Relaxed structures: P63/mcm Hf5Si3(0001) on I4/mcm TlInSe2(100)

2 cells of Hf5Si3(0001) on 2 of TlInSe2(100), with [11-20] along [010]; the film is strained by +2.9% and +1.1% in the plane and −0.7% along its normal. The learned potential PET-MAD placed the film on the substrate, for up to three pairs of terminations. DFT then relaxed up to 6 Å on each side of the interface, with the rest of the substrate held and the rest of the film rigid, and the same atoms of each slab alone.

The interface (50 Hf, 24 In, 48 Se, 30 Si and 24 Tl atoms), relaxed in r2SCAN+rVV10:
176
Lattice="0 8.0701 0 -13.7324 0 0 0 0 50.4" pbc="T T F"
Se -6.873 1.442 6.958
Se -0.007 1.442 6.958
Se -10.309 6.632 6.956
Se -3.443 6.632 6.956
In -12.021 0.009 8.256
In -5.154 0.009 8.256
In -8.588 8.065 8.252
In -1.722 8.065 8.252
Tl -8.588 4.011 8.441
Tl -1.722 4.011 8.441
Tl -12.021 4.059 8.443
Tl -5.155 4.059 8.443
Se -10.299 1.412 9.695
Se -3.433 1.412 9.695
Se -6.868 6.66 9.694
Se -0.002 6.66 9.694
Se -6.866 2.636 10.964
Se 0 2.636 10.964
Se -10.299 5.432 10.964
Se -3.433 5.432 10.964
Tl -12.016 0 12.357
Tl -8.583 0 12.357
Tl -5.15 0 12.357
Tl -1.716 0 12.357
In -12.016 4.035 12.357
In -8.583 4.035 12.357
In -5.15 4.035 12.357
In -1.716 4.035 12.357
Se -10.299 2.634 13.758
Se -3.433 2.634 13.758
Se -6.866 5.436 13.758
Se 0 5.436 13.758
Se -6.866 1.401 14.991
Se 0 1.401 14.991
Se -10.299 6.669 14.991
Se -3.433 6.669 14.991
In -12.016 0 16.392
In -8.583 0 16.392
In -5.15 0 16.392
In -1.716 0 16.392
Tl -12.016 4.035 16.392
Tl -8.583 4.035 16.392
Tl -5.15 4.035 16.392
Tl -1.716 4.035 16.392
Se -10.299 1.401 17.793
Se -3.433 1.401 17.793
Se -6.866 6.669 17.793
Se 0 6.669 17.793
Se -6.866 2.634 19.026
Se 0 2.634 19.026
Se -10.299 5.436 19.026
Se -3.433 5.436 19.026
Tl -12.016 0 20.427
Tl -8.583 0 20.427
Tl -5.15 0 20.427
Tl -1.716 0 20.427
In -12.016 4.035 20.427
In -8.583 4.035 20.427
In -5.15 4.035 20.427
In -1.716 4.035 20.427
Se -10.299 2.634 21.828
Se -3.433 2.634 21.828
Se -6.866 5.436 21.828
Se 0 5.436 21.828
Se -6.866 1.401 23.061
Se 0 1.401 23.061
Se -10.299 6.669 23.061
Se -3.433 6.669 23.061
In -12.016 0 24.462
In -8.583 0 24.462
In -5.15 0 24.462
In -1.716 0 24.462
Tl -12.016 4.035 24.462
Tl -8.583 4.035 24.462
Tl -5.15 4.035 24.462
Tl -1.716 4.035 24.462
Se -10.282 1.321 25.927
Se -3.453 1.389 25.905
Se -6.878 6.697 25.879
Se -0.003 6.749 25.902
Se -3.031 5.333 26.863
Se -6.876 3.226 26.972
Se -11.207 4.632 27.514
Tl -6.112 0.675 28.336
In -5 4.48 28.346
In -8.729 4.515 28.363
Tl -2.759 7.733 28.395
Tl -9.995 7.426 28.52
Se -0.819 2.329 28.768
In -11.919 2.752 29.311
In -1.808 4.642 29.525
Tl -13.07 7.553 29.642
Se -8.396 2.198 30.251
Se -4.084 2.239 30.27
Se -6.391 6.418 30.335
Hf -1.777 0.99 31.03
Se -12.968 4.873 31.011
Hf -4.275 4.855 31.142
Hf -10.591 0.877 31.19
Hf -8.373 4.84 31.228
Si -13.069 0.075 32.552
Hf -1.123 5.96 32.63
Si -3.517 7.39 32.636
Si -2.052 3.347 32.742
Si -8.915 7.368 32.704
Hf -7.865 1.84 32.815
Hf -4.556 1.87 32.819
Hf -13.06 2.845 32.77
Si -10.348 3.365 32.77
Hf -11.302 5.979 32.752
Si -6.237 4.03 32.858
Hf -6.219 7.004 32.867
Hf -10.781 0.916 34.006
Hf -1.637 0.91 33.96
Hf -8.493 4.951 34.034
Hf -3.916 4.952 33.974
Hf -13.072 7.027 35.332
Si -13.072 1.804 35.403
Si -8.899 2.484 35.411
Si -3.499 2.484 35.397
Hf -11.345 3.939 35.408
Hf -1.054 3.944 35.376
Si -6.195 5.827 35.425
Si -10.385 6.529 35.403
Si -2.017 6.525 35.351
Hf -4.459 7.958 35.443
Hf -6.199 2.967 35.481
Hf -7.928 7.961 35.463
Hf -10.773 0.9 36.757
Hf -1.625 0.905 36.758
Hf -8.492 4.941 36.758
Hf -3.907 4.935 36.757
Si -13.067 0.008 38.112
Hf -7.929 1.919 38.11
Hf -4.468 1.917 38.111
Hf -13.063 2.874 38.11
Si -10.381 3.357 38.109
Si -2.01 3.363 38.111
Si -6.201 4.043 38.112
Hf -11.334 5.953 38.111
Hf -1.063 5.954 38.11
Hf -6.197 6.909 38.11
Si -8.876 7.398 38.111
Si -3.514 7.392 38.109
Hf -10.772 0.907 39.493
Hf -1.627 0.904 39.493
Hf -8.493 4.939 39.493
Hf -3.906 4.942 39.493
Si -13.066 1.792 40.826
Si -8.893 2.492 40.831
Si -3.507 2.489 40.826
Hf -6.199 2.98 40.781
Hf -11.342 3.933 40.768
Hf -1.061 3.934 40.773
Si -6.2 5.827 40.826
Si -10.373 6.524 40.826
Si -2.027 6.527 40.831
Hf -13.065 7.015 40.781
Hf -7.927 7.969 40.773
Hf -4.475 7.968 40.768
Hf -10.787 0.906 42.366
Hf -1.609 0.908 42.366
Hf -8.476 4.942 42.366
Hf -3.921 4.941 42.366
Hf -7.854 1.867 43.353
Hf -4.534 1.874 43.354
Hf -13.062 2.977 43.358
Si -10.399 3.377 43.412
Si -1.991 3.376 43.422
Hf -11.4 5.909 43.354
Hf -0.988 5.902 43.353
Hf -6.196 7.012 43.358
Si -8.857 7.411 43.422
Si -3.533 7.412 43.412
Si -6.198 3.996 43.458
Si -13.065 8.03 43.458

The strained slab of P63/mcm Hf5Si3(0001) alone (50 Hf and 30 Si atoms), relaxed in r2SCAN+rVV10:
80
Lattice="0 8.0701 0 -13.7324 0 0 0 0 25.6" pbc="T T F"
Hf -10.752 0.917 6.747
Hf -1.611 0.918 6.747
Hf -8.477 4.954 6.747
Hf -3.886 4.952 6.747
Si -13.047 0.038 7.968
Si -10.334 3.352 7.976
Si -2.027 3.352 7.978
Si -6.181 4.072 7.968
Si -8.894 7.388 7.978
Si -3.468 7.387 7.976
Hf -7.9 1.921 8.247
Hf -4.462 1.921 8.245
Hf -13.047 2.866 8.244
Hf -11.328 5.956 8.245
Hf -1.034 5.956 8.247
Hf -6.181 6.901 8.244
Hf -10.755 0.917 9.424
Hf -1.607 0.916 9.424
Hf -8.473 4.951 9.424
Hf -3.889 4.952 9.424
Si -13.047 1.82 10.837
Si -8.859 2.494 10.828
Si -3.504 2.493 10.826
Hf -6.181 2.999 10.806
Hf -11.319 3.937 10.807
Hf -1.043 3.938 10.807
Si -6.181 5.855 10.837
Si -10.371 6.528 10.826
Si -1.993 6.529 10.828
Hf -13.048 7.034 10.806
Hf -7.909 7.973 10.807
Hf -4.452 7.972 10.807
Hf -10.755 0.911 12.163
Hf -1.608 0.917 12.163
Hf -3.889 4.947 12.163
Hf -8.474 4.952 12.163
Si -13.05 0.019 13.518
Hf -7.911 1.93 13.516
Hf -4.45 1.929 13.516
Hf -13.046 2.885 13.516
Si -10.363 3.369 13.515
Si -1.992 3.375 13.517
Si -6.183 4.055 13.518
Hf -11.317 5.964 13.516
Hf -1.045 5.965 13.516
Hf -6.18 6.92 13.516
Si -8.858 7.41 13.517
Si -3.497 7.404 13.515
Hf -10.755 0.918 14.899
Hf -1.609 0.916 14.899
Hf -8.475 4.951 14.899
Hf -3.888 4.953 14.899
Si -13.048 1.804 16.231
Si -8.876 2.504 16.237
Si -3.49 2.501 16.232
Hf -6.181 2.991 16.187
Hf -11.324 3.945 16.173
Hf -1.043 3.945 16.178
Si -6.182 5.839 16.231
Si -10.356 6.536 16.232
Si -2.01 6.539 16.237
Hf -13.048 7.026 16.187
Hf -7.909 7.98 16.178
Hf -4.458 7.98 16.173
Hf -10.77 0.917 17.771
Hf -1.592 0.919 17.771
Hf -8.458 4.954 17.771
Hf -3.903 4.952 17.771
Hf -7.837 1.878 18.758
Hf -4.516 1.886 18.759
Hf -13.045 2.988 18.764
Si -10.382 3.388 18.817
Si -1.973 3.388 18.828
Hf -11.383 5.921 18.759
Hf -0.97 5.913 18.758
Hf -6.178 7.023 18.764
Si -8.84 7.423 18.828
Si -3.516 7.423 18.817
Si -6.181 4.007 18.863
Si -13.047 8.042 18.863

The interface (50 Hf, 24 In, 48 Se, 30 Si and 24 Tl atoms), relaxed in r2SCAN+rVV10:
176
Lattice="0 8.0701 0 -13.7324 0 0 0 0 51.2" pbc="T T F"
Se -6.873 1.442 6.844
Se -0.007 1.442 6.844
Se -10.309 6.632 6.842
Se -3.443 6.632 6.842
In -12.021 0.009 8.142
In -5.154 0.009 8.142
In -8.588 8.065 8.138
In -1.722 8.065 8.138
Tl -8.588 4.011 8.326
Tl -1.722 4.011 8.326
Tl -12.021 4.059 8.329
Tl -5.155 4.059 8.329
Se -10.299 1.412 9.581
Se -3.433 1.412 9.581
Se -6.868 6.66 9.579
Se -0.002 6.66 9.579
Se -6.866 2.636 10.85
Se 0 2.636 10.85
Se -10.299 5.432 10.849
Se -3.433 5.432 10.849
Tl -12.016 0 12.243
Tl -8.583 0 12.243
Tl -5.15 0 12.243
Tl -1.716 0 12.243
In -12.016 4.035 12.243
In -8.583 4.035 12.243
In -5.15 4.035 12.243
In -1.716 4.035 12.243
Se -10.299 2.634 13.644
Se -3.433 2.634 13.644
Se -6.866 5.436 13.644
Se 0 5.436 13.644
Se -6.866 1.401 14.877
Se 0 1.401 14.877
Se -10.299 6.669 14.877
Se -3.433 6.669 14.877
In -12.016 0 16.278
In -8.583 0 16.278
In -5.15 0 16.278
In -1.716 0 16.278
Tl -12.016 4.035 16.278
Tl -8.583 4.035 16.278
Tl -5.15 4.035 16.278
Tl -1.716 4.035 16.278
Se -10.299 1.401 17.679
Se -3.433 1.401 17.679
Se -6.866 6.669 17.679
Se 0 6.669 17.679
Se -6.866 2.634 18.912
Se 0 2.634 18.912
Se -10.299 5.436 18.912
Se -3.433 5.436 18.912
Tl -12.016 0 20.313
Tl -8.583 0 20.313
Tl -5.15 0 20.313
Tl -1.716 0 20.313
In -12.016 4.035 20.313
In -8.583 4.035 20.313
In -5.15 4.035 20.313
In -1.716 4.035 20.313
Se -10.299 2.634 21.714
Se -3.433 2.634 21.714
Se -6.866 5.436 21.714
Se 0 5.436 21.714
Se -6.866 1.401 22.947
Se 0 1.401 22.947
Se -10.299 6.669 22.947
Se -3.433 6.669 22.947
In -12.016 0 24.348
In -8.583 0 24.348
In -5.15 0 24.348
In -1.716 0 24.348
Tl -12.016 4.035 24.348
Tl -8.583 4.035 24.348
Tl -5.15 4.035 24.348
Tl -1.716 4.035 24.348
Se -0.009 6.56 25.637
Se -6.864 6.658 25.723
Se -10.314 1.303 25.831
Se -3.428 1.312 25.791
Se -0.056 2.657 26.655
Se -7.143 2.73 27.404
In -11.481 3.236 27.501
Se -3.596 4.39 27.664
Se -10.239 5.434 27.773
Tl -2.371 7.244 27.951
Tl -12.458 7.889 28.295
In -1.35 3.738 28.748
In -4.925 2.24 28.809
Tl -5.563 6.878 28.859
In -8.151 4.239 29.241
Se -10.716 2.056 29.707
Se -1.267 1.363 29.828
Se -13.271 5.41 29.797
Tl -8.326 0.128 29.915
Se -5.758 4.418 30.628
Hf -10.756 4.595 30.564
Hf -3.645 0.437 30.824
Hf -7.806 5.405 32.216
Si -10.272 6.873 32.158
Si -5.958 7.614 32.204
Hf -11.216 1.437 32.274
Hf -5.997 2.323 32.281
Si -3.31 2.816 32.334
Si -8.728 2.856 32.319
Hf -12.927 6.367 32.289
Si -1.875 6.921 32.29
Hf -0.804 1.373 32.392
Si -12.878 3.501 32.383
Hf -4.239 5.508 32.412
Hf -8.328 0.372 33.352
Hf -1.456 4.435 33.429
Hf -10.595 4.458 33.477
Hf -3.715 0.419 33.587
Si -6.038 1.294 34.913
Si -10.165 1.987 34.882
Hf -7.727 3.444 34.933
Si -12.889 5.304 34.926
Si -8.709 6.031 34.877
Hf -6.025 6.519 34.916
Hf -11.163 7.457 34.901
Si -1.834 1.996 34.958
Hf -12.859 2.46 35.026
Hf -4.292 3.432 34.966
Si -3.321 6.016 34.984
Hf -0.879 7.449 34.979
Hf -8.314 0.4 36.248
Hf -3.731 0.406 36.296
Hf -10.582 4.433 36.274
Hf -1.438 4.435 36.285
Hf -11.152 1.414 37.647
Hf -0.881 1.416 37.646
Hf -6.015 2.37 37.646
Si -8.694 2.86 37.647
Si -3.332 2.854 37.645
Si -12.885 3.54 37.648
Hf -4.286 5.449 37.647
Hf -7.747 5.451 37.646
Hf -12.881 6.405 37.646
Si -10.199 6.889 37.645
Si -1.827 6.895 37.647
Si -6.019 7.575 37.648
Hf -8.312 0.399 39.026
Hf -3.724 0.402 39.004
Hf -10.59 4.437 39.004
Hf -1.446 4.434 39.026
Hf -7.756 3.421 40.347
Hf -0.89 7.456 40.347
Si -6.04 1.292 40.35
Si -10.189 1.96 40.354
Si -1.822 1.998 40.352
Hf -12.878 2.486 40.355
Hf -4.281 3.412 40.352
Si -12.906 5.327 40.35
Si -8.688 6.033 40.352
Si -3.323 5.995 40.354
Hf -6.012 6.521 40.355
Hf -11.148 7.447 40.352
Hf -3.725 0.404 41.689
Hf -10.592 4.439 41.689
Hf -8.303 0.402 41.922
Hf -1.436 4.437 41.922
Hf -11.2 1.384 42.881
Hf -0.825 1.375 42.88
Hf -6.007 2.434 42.89
Hf -7.691 5.41 42.88
Hf -4.334 5.419 42.881
Hf -12.873 6.469 42.89
Si -3.317 2.791 43.068
Si -8.752 2.883 43.069
Si -12.827 3.574 43.099
Si -10.183 6.826 43.068
Si -1.886 6.918 43.069
Si -5.96 7.609 43.099
Hf -3.706 0.415 44.358
Hf -10.572 4.45 44.358

The strained slab of P63/mcm Hf5Si3(0001) alone (50 Hf and 30 Si atoms), relaxed in r2SCAN+rVV10:
80
Lattice="0 8.0701 0 -13.7324 0 0 0 0 26.88" pbc="T T F"
Hf -3.721 0.41 6.732
Hf -10.588 4.445 6.732
Si -12.842 3.54 7.939
Si -5.976 7.575 7.939
Si -3.359 2.825 7.954
Si -8.717 2.9 7.964
Si -10.225 6.86 7.954
Si -1.851 6.935 7.964
Hf -11.178 1.403 8.2
Hf -0.863 1.407 8.208
Hf -6.019 2.373 8.188
Hf -7.729 5.443 8.208
Hf -4.311 5.438 8.2
Hf -12.885 6.409 8.188
Hf -8.316 0.399 9.146
Hf -1.45 4.434 9.146
Hf -3.726 0.41 9.381
Hf -10.592 4.445 9.381
Si -6.044 1.292 10.73
Si -10.183 1.966 10.725
Si -1.835 2.007 10.742
Hf -12.889 2.497 10.722
Hf -7.752 3.427 10.73
Hf -4.288 3.422 10.727
Si -12.91 5.327 10.73
Si -8.701 6.042 10.742
Si -3.317 6.001 10.725
Hf -6.023 6.532 10.722
Hf -11.154 7.457 10.727
Hf -0.886 7.462 10.73
Hf -8.314 0.405 12.062
Hf -3.73 0.4 12.075
Hf -10.596 4.435 12.075
Hf -1.448 4.44 12.062
Hf -11.157 1.413 13.439
Hf -0.886 1.415 13.438
Hf -6.02 2.37 13.438
Si -8.699 2.859 13.439
Si -3.337 2.853 13.437
Si -12.89 3.539 13.44
Hf -4.291 5.449 13.439
Hf -7.752 5.45 13.438
Hf -12.886 6.405 13.438
Si -10.204 6.888 13.437
Si -1.833 6.894 13.439
Si -6.024 7.574 13.44
Hf -8.317 0.398 14.819
Hf -3.729 0.402 14.796
Hf -10.595 4.437 14.796
Hf -1.451 4.433 14.819
Si -6.045 1.292 16.142
Si -10.194 1.959 16.146
Si -1.827 1.997 16.145
Hf -12.883 2.486 16.147
Hf -7.762 3.42 16.14
Hf -4.286 3.412 16.144
Si -12.911 5.327 16.142
Si -8.693 6.032 16.145
Si -3.328 5.994 16.146
Hf -6.017 6.521 16.147
Hf -11.153 7.447 16.144
Hf -0.895 7.455 16.14
Hf -3.731 0.403 17.481
Hf -10.597 4.438 17.481
Hf -8.308 0.401 17.715
Hf -1.441 4.436 17.715
Hf -11.205 1.383 18.673
Hf -0.83 1.374 18.672
Hf -6.012 2.433 18.682
Hf -7.696 5.409 18.672
Hf -4.339 5.418 18.673
Hf -12.878 6.468 18.682
Si -3.322 2.79 18.86
Si -8.757 2.882 18.861
Si -12.832 3.573 18.891
Si -10.188 6.825 18.86
Si -1.891 6.917 18.861
Si -5.965 7.608 18.891
Hf -3.711 0.415 20.151
Hf -10.577 4.45 20.151

The interface (50 Hf, 24 In, 48 Se, 30 Si and 24 Tl atoms), relaxed in r2SCAN+rVV10:
176
Lattice="0 8.0701 0 -13.7324 0 0 0 0 50.4" pbc="T T F"
Se -6.873 1.442 6.603
Se -0.007 1.442 6.603
Se -10.309 6.632 6.601
Se -3.443 6.632 6.601
In -12.021 0.009 7.901
In -5.154 0.009 7.901
In -8.588 8.065 7.897
In -1.722 8.065 7.897
Tl -8.588 4.011 8.086
Tl -1.722 4.011 8.086
Tl -12.021 4.059 8.088
Tl -5.155 4.059 8.088
Se -10.299 1.412 9.341
Se -3.433 1.412 9.341
Se -6.868 6.66 9.339
Se -0.002 6.66 9.339
Se -6.866 2.636 10.61
Se 0 2.636 10.61
Se -10.299 5.432 10.609
Se -3.433 5.432 10.609
Tl -12.016 0 12.002
Tl -8.583 0 12.002
Tl -5.15 0 12.002
Tl -1.716 0 12.002
In -12.016 4.035 12.002
In -8.583 4.035 12.002
In -5.15 4.035 12.002
In -1.716 4.035 12.002
Se -10.299 2.634 13.404
Se -3.433 2.634 13.404
Se -6.866 5.436 13.404
Se 0 5.436 13.404
Se -6.866 1.401 14.636
Se 0 1.401 14.636
Se -10.299 6.669 14.636
Se -3.433 6.669 14.636
In -12.016 0 16.038
In -8.583 0 16.038
In -5.15 0 16.038
In -1.716 0 16.038
Tl -12.016 4.035 16.038
Tl -8.583 4.035 16.038
Tl -5.15 4.035 16.038
Tl -1.716 4.035 16.038
Se -10.299 1.401 17.439
Se -3.433 1.401 17.439
Se -6.866 6.669 17.439
Se 0 6.669 17.439
Se -6.866 2.634 18.671
Se 0 2.634 18.671
Se -10.299 5.436 18.671
Se -3.433 5.436 18.671
Tl -12.016 0 20.073
Tl -8.583 0 20.073
Tl -5.15 0 20.073
Tl -1.716 0 20.073
In -12.016 4.035 20.073
In -8.583 4.035 20.073
In -5.15 4.035 20.073
In -1.716 4.035 20.073
Se -10.299 2.634 21.474
Se -3.433 2.634 21.474
Se -6.866 5.436 21.474
Se 0 5.436 21.474
Se -6.866 1.401 22.706
Se 0 1.401 22.706
Se -10.299 6.669 22.706
Se -3.433 6.669 22.706
In -12.016 0 24.108
In -8.583 0 24.108
In -5.15 0 24.108
In -1.716 0 24.108
Tl -12.016 4.035 24.108
Tl -8.583 4.035 24.108
Tl -5.15 4.035 24.108
Tl -1.716 4.035 24.108
Se -10.318 1.373 25.548
Se -6.861 6.611 25.469
Se -13.729 6.717 25.527
Se -3.446 1.287 25.608
Se -7.052 2.294 26.529
Se -10.129 5.578 26.511
Se -3.409 5.028 26.81
Se -0.093 3.327 26.979
In -5.246 3.604 27.799
In -8.639 3.9 27.863
Tl -12.784 0.624 27.958
Tl -4.922 7.462 27.979
In -11.908 4.559 28.131
Tl -8.601 7.958 28.201
In -1.823 3.965 28.899
Se -10.461 2.708 29.325
Se -6.811 5.009 29.363
Tl -1.813 7.007 29.587
Se -4.387 2.153 29.911
Se -11.342 6.542 29.945
Hf -6.207 3.396 31.601
Hf -11.239 4.167 31.595
Si -7.12 0.717 31.655
Hf -2.68 3.334 31.685
Si -0.186 4.758 31.686
Si -4.398 5.456 31.73
Hf -4.413 0.192 31.784
Si -1.733 0.731 31.802
Si -11.291 1.323 31.909
Si -8.636 4.742 31.947
Hf -13.03 7.345 31.859
Hf -9.589 7.266 31.851
Hf -8.968 2.223 32.846
Hf -13.582 2.307 32.826
Hf -6.7 6.381 32.835
Hf -2.106 6.318 32.879
Hf -6.164 1.275 34.342
Si -11.289 3.129 34.293
Si -7.16 3.894 34.259
Si -1.729 3.862 34.349
Hf -2.705 1.27 34.388
Hf -4.431 4.353 34.372
Hf -13.01 5.306 34.363
Si -4.425 7.191 34.36
Si -8.604 7.891 34.4
Si -0.267 7.906 34.408
Hf -11.303 0.279 34.488
Hf -9.613 5.313 34.485
Hf -13.58 2.285 35.708
Hf -9 2.284 35.707
Hf -6.719 6.305 35.703
Hf -2.149 6.309 35.712
Hf -4.426 0.211 37.099
Si -7.104 0.701 37.1
Si -1.743 0.695 37.098
Si -11.296 1.381 37.101
Hf -6.158 3.292 37.099
Hf -2.697 3.29 37.099
Hf -11.292 4.246 37.099
Si -8.609 4.73 37.098
Si -0.238 4.736 37.1
Si -4.429 5.416 37.101
Hf -13.024 7.327 37.099
Hf -9.563 7.325 37.099
Hf -13.587 2.275 38.454
Hf -9 2.276 38.454
Hf -6.721 6.31 38.454
Hf -2.134 6.311 38.454
Hf -11.293 0.317 39.803
Hf -6.162 1.255 39.806
Hf -2.693 1.254 39.802
Si -11.294 3.167 39.793
Si -7.106 3.853 39.796
Si -1.748 3.851 39.794
Hf -4.427 4.352 39.803
Hf -13.029 5.29 39.806
Hf -9.559 5.289 39.802
Si -4.428 7.202 39.793
Si -8.614 7.886 39.794
Si -0.24 7.888 39.796
Hf -13.584 2.276 41.2
Hf -9.001 2.277 41.2
Hf -6.718 6.311 41.2
Hf -2.135 6.312 41.2
Hf -4.423 0.225 42.375
Hf -6.144 3.28 42.365
Hf -2.708 3.279 42.364
Hf -11.29 4.26 42.375
Hf -13.01 7.315 42.365
Hf -9.575 7.314 42.364
Si -7.14 0.679 42.591
Si -1.709 0.679 42.586
Si -11.291 1.415 42.599
Si -8.575 4.714 42.586
Si -0.274 4.714 42.591
Si -4.425 5.45 42.599
Hf -13.584 2.286 43.879
Hf -9.001 2.288 43.879
Hf -6.718 6.321 43.879
Hf -2.135 6.323 43.879

The strained slab of P63/mcm Hf5Si3(0001) alone (50 Hf and 30 Si atoms), relaxed in r2SCAN+rVV10:
80
Lattice="0 8.0701 0 -13.7324 0 0 0 0 25.6" pbc="T T F"
Si -11.32 1.237 6.639
Si -4.453 5.272 6.639
Si -7.076 0.673 6.673
Si -1.831 0.673 6.673
Si -8.697 4.708 6.673
Si -0.21 4.708 6.673
Hf -4.453 0.125 6.833
Hf -6.205 3.232 6.85
Hf -2.702 3.232 6.849
Hf -11.319 4.16 6.833
Hf -13.071 7.267 6.85
Hf -9.569 7.267 6.849
Hf -13.598 2.214 7.797
Hf -9.041 2.214 7.797
Hf -6.731 6.249 7.797
Hf -2.175 6.249 7.797
Hf -11.32 0.26 9.383
Hf -6.177 1.206 9.388
Hf -2.729 1.206 9.388
Si -11.319 3.089 9.363
Si -7.159 3.803 9.366
Si -1.748 3.803 9.365
Hf -4.454 4.295 9.383
Hf -13.043 5.241 9.388
Hf -9.596 5.241 9.388
Si -4.453 7.124 9.363
Si -8.614 7.838 9.365
Si -0.293 7.838 9.366
Hf -13.612 2.214 10.695
Hf -9.028 2.212 10.696
Hf -6.746 6.249 10.695
Hf -2.161 6.247 10.696
Hf -4.452 0.145 12.084
Si -7.131 0.634 12.085
Si -1.77 0.629 12.083
Si -11.322 1.314 12.086
Hf -6.184 3.225 12.084
Hf -2.723 3.224 12.085
Hf -11.319 4.18 12.084
Si -8.636 4.664 12.083
Si -0.265 4.67 12.085
Si -4.456 5.349 12.086
Hf -13.05 7.26 12.084
Hf -9.589 7.259 12.085
Hf -13.613 2.209 13.439
Hf -9.026 2.209 13.439
Hf -6.747 6.244 13.439
Hf -2.16 6.244 13.439
Hf -11.319 0.251 14.788
Hf -6.189 1.189 14.791
Hf -2.72 1.188 14.787
Si -11.32 3.101 14.779
Si -7.132 3.787 14.782
Si -1.774 3.784 14.78
Hf -4.453 4.286 14.788
Hf -13.055 5.224 14.791
Hf -9.586 5.223 14.787
Si -4.454 7.136 14.779
Si -8.641 7.82 14.78
Si -0.266 7.822 14.782
Hf -13.61 2.21 16.186
Hf -9.027 2.211 16.185
Hf -6.744 6.245 16.186
Hf -2.161 6.246 16.185
Hf -2.735 3.213 17.35
Hf -9.601 7.248 17.35
Hf -4.45 0.159 17.36
Hf -6.17 3.214 17.35
Hf -11.316 4.194 17.36
Hf -13.037 7.249 17.35
Si -7.166 0.613 17.576
Si -1.735 0.613 17.571
Si -11.318 1.349 17.584
Si -8.601 4.648 17.571
Si -0.3 4.648 17.576
Si -4.451 5.383 17.584
Hf -13.61 2.22 18.865
Hf -9.027 2.222 18.864
Hf -6.744 6.255 18.865
Hf -2.161 6.257 18.864
